Relaxed structures: monolayer GeS on In(001)

The learned potential PET-MAD placed the sheet on the contact. DFT then relaxed the sheet and the contact's outer planes.

The sheet on a slab of the contact (Ge10In32S10), relaxed in r2SCAN+rVV10:
52
Lattice="0 4.6067 0 -17.6624 0 0 0 0 27.38" pbc="T T F"
In -15.455 0 7.049
In -11.039 0 7.049
In -6.623 0 7.049
In -2.208 0 7.049
In -13.247 2.303 7.049
In -8.831 2.303 7.049
In -4.416 2.303 7.049
In 0 2.303 7.049
In -13.247 0 9.538
In -8.831 0 9.538
In -4.416 0 9.538
In 0 0 9.538
In -15.455 2.303 9.538
In -11.039 2.303 9.538
In -6.623 2.303 9.538
In -2.208 2.303 9.538
In -15.455 0 11.983
In -11.039 0 11.983
In -6.623 0 11.983
In -2.208 0 11.983
In -13.247 2.303 11.983
In -8.831 2.303 11.983
In -4.416 2.303 11.983
In 0 2.303 11.983
In -10.595 2.893 14.644
In -6.562 2.859 14.607
In -2.508 2.855 14.611
In -4.503 0.529 14.662
In -8.617 0.553 14.661
In -15.375 1.051 14.788
In -17.253 3.392 14.835
In -13.506 3.402 14.848
Ge -17.149 2.498 17.739
Ge -13.637 2.495 17.744
Ge -10.11 2.507 17.666
Ge -6.565 2.515 17.66
Ge -3.017 2.511 17.653
S -11.871 0.882 17.945
S -8.332 0.89 17.92
S -4.796 0.893 17.914
S -1.254 0.885 17.936
S -15.393 0.88 18.03
S -10.089 3.231 20.021
S -6.563 3.225 20.012
S -3.038 3.231 20.01
S -17.176 3.223 20.073
S -13.615 3.222 20.079
Ge -11.846 0.237 20.303
Ge -8.324 0.219 20.286
Ge -4.8 0.221 20.28
Ge -1.283 0.239 20.294
Ge -15.396 0.197 20.379

The sheet on a slab of the contact (Ge10In40S10), relaxed in r2SCAN+rVV10:
60
Lattice="0 4.6067 0 -17.6624 0 0 0 0 29.7129" pbc="T T F"
In -13.247 0 7.138
In -8.831 0 7.138
In -4.416 0 7.138
In 0 0 7.138
In -15.455 2.303 7.138
In -11.039 2.303 7.138
In -6.623 2.303 7.138
In -2.208 2.303 7.138
In -15.455 0 9.597
In -11.039 0 9.597
In -6.623 0 9.597
In -2.208 0 9.597
In -13.247 2.303 9.597
In -8.831 2.303 9.597
In -4.416 2.303 9.597
In 0 2.303 9.597
In -13.247 0 12.045
In -8.831 0 12.045
In -4.416 0 12.045
In 0 0 12.045
In -15.455 2.303 12.045
In -11.039 2.303 12.045
In -6.623 2.303 12.045
In -2.208 2.303 12.045
In -15.455 0 14.511
In -11.039 0 14.511
In -6.623 0 14.511
In -2.208 0 14.511
In -13.247 2.303 14.511
In -8.831 2.303 14.511
In -4.416 2.303 14.511
In 0 2.303 14.511
In -6.622 2.233 16.94
In -15.457 2.167 16.971
In -11.099 2.195 16.958
In -2.15 2.196 16.958
In -8.865 4.552 17.02
In -4.382 4.556 17.028
In -17.633 4.506 17.055
In -13.28 4.506 17.055
Ge -10.163 3.702 19.996
Ge -6.633 3.704 19.952
Ge -3.102 3.7 20
Ge -17.233 3.682 20.068
Ge -13.696 3.683 20.067
S -15.464 2.062 20.323
S -11.942 2.07 20.311
S -8.408 2.084 20.276
S -4.858 2.083 20.278
S -1.324 2.069 20.312
S -10.158 4.411 22.342
S -6.633 4.42 22.31
S -3.108 4.41 22.345
S -17.234 4.394 22.392
S -13.694 4.395 22.392
Ge -8.39 1.417 22.613
Ge -4.876 1.415 22.615
Ge -15.464 1.388 22.672
Ge -11.917 1.398 22.652
Ge -1.348 1.397 22.654
